Relaxed structures: PtAuGa2

The outermost plane of Ga on both faces of a (110) film of PtAuGa2 was replaced by Al, Zn or In. The film has 24 atoms in its cell. They relaxed, at the in-plane lattice that an earlier step gave it.

A (110) film of PtAuGa2, about 9 Å thick (on the ordered crystal's own axes), relaxed in PBEsol:
24
Lattice="5.8363 0 0 0 7.2678 0 0 0 21.35" pbc="T T F"
Ga 1.03 3.539 6.877
Ga 1.877 7.253 6.853
Pt 2.934 2.136 7.531
Au 5.77 5.738 7.484
Pt 0.017 1.419 7.6
Au 2.92 5.064 7.691
Ga 4.007 0.033 8.436
Ga 4.742 3.478 8.605
Ga 1.635 1.753 9.62
Ga 0.9 5.234 9.84
Pt 2.862 3.837 10.451
Au 5.716 0.186 10.671
Au 2.798 6.812 10.679
Pt 5.78 3.161 10.899
Ga 3.818 1.764 11.51
Ga 4.553 5.245 11.73
Ga 1.824 3.52 12.745
Ga 1.089 6.965 12.914
Au 0.002 1.934 13.659
Pt 2.935 5.579 13.75
Pt 0.016 4.861 13.819
Au 2.852 1.26 13.866
Ga 3.948 3.459 14.473
Ga 4.795 7.013 14.497

A (110) film of PtAuGa2, about 9 Å thick (on the ordered crystal's own axes), with Al for the outermost Ga, relaxed in PBEsol:
24
Lattice="5.8363 0 0 0 7.2678 0 0 0 20.6413" pbc="T T F"
Al 1.872 7.267 6.541
Al 1.008 3.526 6.577
Au 5.788 5.742 7.11
Pt 2.918 2.135 7.162
Pt 0.028 1.413 7.275
Au 2.903 5.06 7.27
Ga 4.002 0.018 8.089
Ga 4.726 3.489 8.249
Ga 1.661 1.75 9.275
Ga 0.913 5.227 9.47
Pt 2.874 3.841 10.094
Au 5.719 0.185 10.291
Au 2.801 6.813 10.35
Pt 5.792 3.157 10.547
Ga 3.831 1.771 11.171
Ga 4.579 5.248 11.366
Ga 1.808 3.509 12.392
Ga 1.083 6.98 12.552
Au 5.821 1.937 13.371
Pt 2.946 5.585 13.367
Au 2.87 1.256 13.531
Pt -0.001 4.863 13.48
Al 3.926 3.472 14.064
Al 4.79 6.999 14.1

A (110) film of PtAuGa2, about 9 Å thick (on the ordered crystal's own axes), with Zn for the outermost Ga, relaxed in PBEsol:
24
Lattice="5.8363 0 0 0 7.2678 0 0 0 20.6413" pbc="T T F"
Zn 1.792 7.112 6.44
Zn 0.975 3.361 6.474
Pt 2.951 1.965 7.105
Au 5.715 5.585 7.12
Au 2.841 4.909 7.308
Pt 0.018 1.29 7.468
Ga 3.92 7.146 8.08
Ga 4.692 3.378 8.216
Ga 1.793 1.748 9.262
Ga 1.01 5.237 9.415
Au 5.762 0.18 10.227
Pt 2.941 3.836 10.189
Au 2.844 6.818 10.414
Pt 0.023 3.162 10.453
Ga 3.928 1.761 11.226
Ga 4.711 5.25 11.38
Ga 1.774 3.62 12.426
Ga 1.002 7.12 12.562
Pt 2.936 5.708 13.173
Au 5.759 2.089 13.334
Au 2.797 1.413 13.522
Pt 0.033 5.033 13.537
Zn 3.893 3.637 14.167
Zn 4.71 7.154 14.201

A (110) film of PtAuGa2, about 9 Å thick (on the ordered crystal's own axes), with In for the outermost Ga, relaxed in PBEsol:
24
Lattice="5.8363 0 0 0 7.2678 0 0 0 20.6413" pbc="T T F"
In 0.967 3.365 5.945
In 1.848 7.099 5.952
Pt 2.995 1.984 7.101
Au 5.667 5.595 7.071
Pt 5.834 1.274 7.356
Au 2.879 4.89 7.358
Ga 3.906 7.165 8.133
Ga 4.764 3.356 8.258
Ga 1.723 1.76 9.206
Ga 0.991 5.232 9.358
Pt 2.929 3.819 10.126
Au 5.743 0.179 10.184
Pt 0.011 3.179 10.515
Au 2.825 6.819 10.457
Ga 3.909 1.766 11.283
Ga 4.641 5.238 11.435
Ga 1.845 3.642 12.383
Ga 0.988 7.101 12.508
Au 5.797 2.108 13.283
Pt 2.916 5.724 13.285
Pt 0.077 5.014 13.54
Au 2.749 1.403 13.57
In 3.885 3.633 14.696
In 4.766 7.167 14.69
